Relaxed structures: R-3m Ba3Nb2O8(01-12) on P4/nmm ThOS(001)

2 cells of Ba3Nb2O8(01-12) on 6 of ThOS(001), with [01-1-1] along [100]; the film is strained by +0.2% and −0.9% in the plane and +0.4% along its normal. The learned potential PET-MAD placed the film on the substrate, for up to three pairs of terminations. DFT then relaxed up to 6 Å on each side of the interface, with the rest of the substrate held and the rest of the film rigid, and the same atoms of each slab alone.

The interface (24 Ba, 16 Nb, 112 O, 48 S and 48 Th atoms), relaxed in r2SCAN+rVV10:
248
Lattice="7.9338 0 0 0 11.9007 0 0 0 60.48" pbc="T T F"
S 1.977 0.004 7.656
S 5.944 0.004 7.656
S 1.977 3.97 7.656
S 5.944 3.97 7.656
S 1.977 7.937 7.656
S 5.944 7.937 7.656
Th 3.966 1.981 8.785
Th 7.933 1.981 8.785
Th 3.966 5.948 8.785
Th 7.933 5.948 8.785
Th 3.966 9.915 8.785
Th 7.933 9.915 8.785
O 0.002 0 10.115
O 3.969 0 10.115
O 1.986 1.984 10.116
O 5.952 1.984 10.116
O 0.002 3.967 10.115
O 3.969 3.967 10.115
O 1.986 5.951 10.116
O 5.952 5.951 10.116
O 0.002 7.934 10.115
O 3.969 7.934 10.115
O 1.986 9.918 10.116
O 5.952 9.918 10.116
Th 1.984 0.002 11.456
Th 5.951 0.002 11.456
Th 1.984 3.968 11.456
Th 5.951 3.968 11.456
Th 1.984 7.935 11.456
Th 5.951 7.935 11.456
S 0 1.983 12.543
S 3.967 1.983 12.543
S 0 5.95 12.543
S 3.967 5.95 12.543
S 0 9.917 12.543
S 3.967 9.917 12.543
S 1.983 0 14.419
S 5.95 0 14.419
S 1.983 3.967 14.419
S 5.95 3.967 14.419
S 1.983 7.934 14.419
S 5.95 7.934 14.419
Th 0 1.983 15.507
Th 3.967 1.983 15.507
Th 0 5.95 15.507
Th 3.967 5.95 15.507
Th 0 9.917 15.507
Th 3.967 9.917 15.507
O 0 0 16.858
O 3.967 0 16.858
O 1.983 1.983 16.858
O 5.95 1.983 16.858
O 0 3.967 16.858
O 3.967 3.967 16.858
O 1.983 5.95 16.858
O 5.95 5.95 16.858
O 0 7.934 16.858
O 3.967 7.934 16.858
O 1.983 9.917 16.858
O 5.95 9.917 16.858
Th 1.983 0 18.209
Th 5.95 0 18.209
Th 1.983 3.967 18.209
Th 5.95 3.967 18.209
Th 1.983 7.934 18.209
Th 5.95 7.934 18.209
S 0 1.983 19.296
S 3.967 1.983 19.296
S 0 5.95 19.296
S 3.967 5.95 19.296
S 0 9.917 19.296
S 3.967 9.917 19.296
S 1.983 0 21.172
S 5.95 0 21.172
S 1.983 3.967 21.172
S 5.95 3.967 21.172
S 1.983 7.934 21.172
S 5.95 7.934 21.172
Th 0 1.983 22.259
Th 3.967 1.983 22.259
Th 0 5.95 22.259
Th 3.967 5.95 22.259
Th 0 9.917 22.259
Th 3.967 9.917 22.259
O 0 0 23.611
O 3.967 0 23.611
O 1.983 1.983 23.611
O 5.95 1.983 23.611
O 0 3.967 23.611
O 3.967 3.967 23.611
O 1.983 5.95 23.611
O 5.95 5.95 23.611
O 0 7.934 23.611
O 3.967 7.934 23.611
O 1.983 9.917 23.611
O 5.95 9.917 23.611
Th 1.983 0 24.962
Th 5.95 0 24.962
Th 1.983 3.967 24.962
Th 5.95 3.967 24.962
Th 1.983 7.934 24.962
Th 5.95 7.934 24.962
S 0 1.983 26.049
S 3.967 1.983 26.049
S 0 5.95 26.049
S 3.967 5.95 26.049
S 0 9.917 26.049
S 3.967 9.917 26.049
S 1.983 0 27.925
S 5.95 0 27.925
S 1.983 3.967 27.925
S 5.95 3.967 27.925
S 1.983 7.934 27.925
S 5.95 7.934 27.925
Th 3.986 2.049 28.956
Th 7.91 2.027 28.961
Th 3.986 9.853 28.956
Th 7.91 9.874 28.961
Th 3.977 5.951 29.137
Th 7.932 5.951 29.145
O 3.977 0.001 30.204
O 7.916 0.001 30.217
O 1.986 2.021 30.301
O 5.941 2.012 30.342
O 1.986 9.881 30.301
O 5.941 9.89 30.342
O 7.927 3.938 30.437
O 3.98 3.959 30.447
O 1.996 5.951 30.441
O 5.957 5.951 30.444
O 3.98 7.943 30.447
O 7.927 7.964 30.437
Th 2.003 0.001 31.38
Th 5.899 0.001 31.546
Th 1.978 3.896 31.797
Th 1.978 8.006 31.796
Th 5.96 3.92 31.877
Th 5.96 7.983 31.877
S 7.923 1.706 32.761
S 0.001 5.951 32.84
S 7.923 10.198 32.76
S 3.954 1.799 32.856
S 4.057 5.951 32.924
S 3.953 10.104 32.856
O 1.623 3.624 34.121
O 1.622 8.281 34.12
O 6.343 3.719 34.3
O 6.343 8.184 34.299
Ba 1.98 0.004 34.87
Nb 0.035 3.162 35.069
Nb 0.034 8.745 35.067
Ba 2.118 5.954 35.195
Ba 5.917 5.954 35.966
O 0.047 10.337 36.05
O 0.05 1.57 36.052
O 3.425 1.389 36.433
O 3.423 10.522 36.435
Ba 5.806 0.005 36.529
O 0.201 4.389 36.455
O 0.201 7.518 36.454
O 3.748 4.542 36.615
O 3.751 7.371 36.61
Nb 3.68 2.911 37.447
Nb 3.68 8.999 37.447
Ba 1.735 0.007 38.427
O 5.227 2.602 38.394
O 5.224 9.316 38.397
Ba 1.732 5.959 38.489
O 2.265 2.963 38.64
O 2.263 8.942 38.639
O 7.001 0.01 38.898
O 6.932 5.961 38.868
Ba 7.589 3.021 39.193
Ba 7.588 8.897 39.194
O 3.94 0.021 39.618
O 3.918 5.979 39.692
Nb 5.67 0.017 40.242
Nb 5.67 5.968 40.242
O 1.199 1.496 40.962
O 1.213 4.441 40.96
O 1.199 7.446 40.962
O 1.213 10.391 40.96
Ba 3.531 2.975 41.129
Ba 3.531 8.926 41.129
O 5.855 1.521 41.301
O 5.852 4.469 41.307
O 5.855 7.471 41.301
O 5.852 10.419 41.307
Nb 1.391 5.945 42.021
Nb 1.391 11.895 42.021
O 3.054 5.939 42.813
O 3.054 11.889 42.813
Ba 7.366 2.98 43.005
Ba 7.366 8.931 43.005
O 0.064 5.94 43.312
O 0.064 11.89 43.312
O 4.714 2.985 43.644
O 4.714 8.935 43.644
Ba 5.345 0.009 43.953
Ba 5.345 5.96 43.953
O 1.721 3.014 44.148
O 1.721 8.965 44.148
Nb 3.386 2.992 44.935
Nb 3.386 8.943 44.935
O 6.863 1.466 45.653
O 6.849 4.471 45.655
O 6.863 7.416 45.653
O 6.849 10.421 45.655
Ba 1.248 0 45.822
Ba 1.248 5.95 45.822
O 3.568 1.494 46
O 3.571 4.496 45.994
O 3.568 7.444 46
O 3.571 10.446 45.994
Nb 7.042 2.97 46.714
Nb 7.042 8.92 46.714
O 0.777 3.018 47.474
O 0.777 8.969 47.474
Ba 5.111 5.947 47.676
Ba 5.111 11.897 47.676
O 5.723 2.9 48.029
O 5.723 8.851 48.029
O 2.427 0.227 48.362
O 2.427 6.178 48.362
Ba 3.047 2.995 48.651
Ba 3.047 8.945 48.651
O 7.45 5.887 48.81
O 7.45 11.837 48.81
Nb 1.138 0.078 49.682
Nb 1.138 6.028 49.682
O 4.553 4.762 50.084
O 4.553 10.712 50.084
Ba 6.934 3.224 50.401
Ba 6.934 9.174 50.401
O 1.465 4.42 50.547
O 1.465 10.37 50.547
O 1.278 1.641 50.679
O 1.278 7.591 50.679
O 4.704 1.796 51.055
O 4.704 7.746 51.055
Nb 4.918 5.906 51.515
Nb 4.918 11.856 51.515
O 6.62 5.392 51.91
O 6.62 11.342 51.91
Ba 2.8 3.092 52.291
Ba 2.8 9.042 52.291
O 3.729 5.427 52.831
O 3.729 11.377 52.831

The strained slab of R-3m Ba3Nb2O8(01-12) alone (24 Ba, 16 Nb and 64 O atoms), relaxed in r2SCAN+rVV10:
104
Lattice="7.9338 0 0 0 11.9007 0 0 0 32" pbc="T T F"
O 0.998 2.464 6.634
O 0.998 8.38 6.632
Ba 1.967 0.143 7.191
Ba 1.978 6.071 7.184
O 6.062 2.5 7.611
O 6.064 8.429 7.597
Nb 7.785 2.951 7.981
Nb 7.783 8.89 7.969
O 0.084 10.726 8.433
O 0.096 4.779 8.469
O 3.497 4.638 8.815
O 3.489 10.589 8.81
O 3.31 1.461 8.926
O 3.303 7.411 8.923
Ba 5.781 0.27 9.101
Ba 5.778 6.224 9.107
O 0.228 1.782 9.383
O 0.22 7.746 9.393
Nb 3.641 3.066 9.797
Nb 3.634 9.017 9.791
O 5.251 2.908 10.689
O 5.248 8.861 10.676
Ba 1.738 0.032 10.826
Ba 1.735 5.985 10.82
O 2.343 3.197 11.107
O 2.342 9.151 11.107
O 6.997 5.898 11.465
O 6.995 11.846 11.462
Ba 7.606 2.988 11.808
Ba 7.602 8.937 11.807
O 4.004 0.062 12.012
O 4.006 6.013 12.006
Nb 5.67 0.022 12.769
Nb 5.67 5.973 12.769
O 1.199 1.501 13.489
O 1.213 4.446 13.487
O 1.199 7.451 13.489
O 1.213 10.396 13.487
Ba 3.532 2.98 13.656
Ba 3.532 8.931 13.656
O 5.855 1.526 13.828
O 5.852 4.474 13.833
O 5.855 7.476 13.828
O 5.852 10.424 13.833
Nb 1.392 -0.001 14.548
Nb 1.392 5.95 14.548
O 3.055 5.944 15.34
O 3.055 11.894 15.34
Ba 7.367 2.985 15.532
Ba 7.367 8.936 15.532
O 0.065 5.945 15.838
O 0.065 11.895 15.838
O 4.714 2.99 16.171
O 4.714 8.94 16.171
Ba 5.346 0.014 16.48
Ba 5.346 5.965 16.48
O 1.721 3.019 16.674
O 1.721 8.97 16.674
Nb 3.387 2.997 17.462
Nb 3.387 8.948 17.462
O 6.864 1.471 18.18
O 6.849 4.476 18.181
O 6.864 7.421 18.18
O 6.849 10.426 18.181
Ba 1.248 0.005 18.349
Ba 1.248 5.955 18.349
O 3.569 1.499 18.526
O 3.571 4.501 18.521
O 3.569 7.449 18.526
O 3.571 10.451 18.521
Nb 7.042 2.975 19.241
Nb 7.042 8.925 19.241
O 0.778 3.023 20
O 0.778 8.974 20
Ba 5.111 0.002 20.203
Ba 5.111 5.952 20.203
O 5.723 2.905 20.556
O 5.723 8.856 20.556
O 2.428 0.232 20.889
O 2.428 6.183 20.889
Ba 3.048 3 21.177
Ba 3.048 8.951 21.177
O 7.451 5.892 21.337
O 7.451 11.842 21.337
Nb 1.138 0.083 22.209
Nb 1.138 6.033 22.209
O 4.553 4.767 22.611
O 4.553 10.717 22.611
Ba 6.934 3.229 22.927
Ba 6.934 9.179 22.927
O 1.465 4.425 23.074
O 1.465 10.375 23.074
O 1.279 1.646 23.206
O 1.279 7.596 23.206
O 4.704 1.801 23.582
O 4.704 7.751 23.582
Nb 4.918 5.911 24.042
Nb 4.918 11.861 24.042
O 6.62 5.397 24.437
O 6.62 11.347 24.437
Ba 2.801 3.097 24.818
Ba 2.801 9.047 24.818
O 3.73 5.432 25.358
O 3.73 11.382 25.358
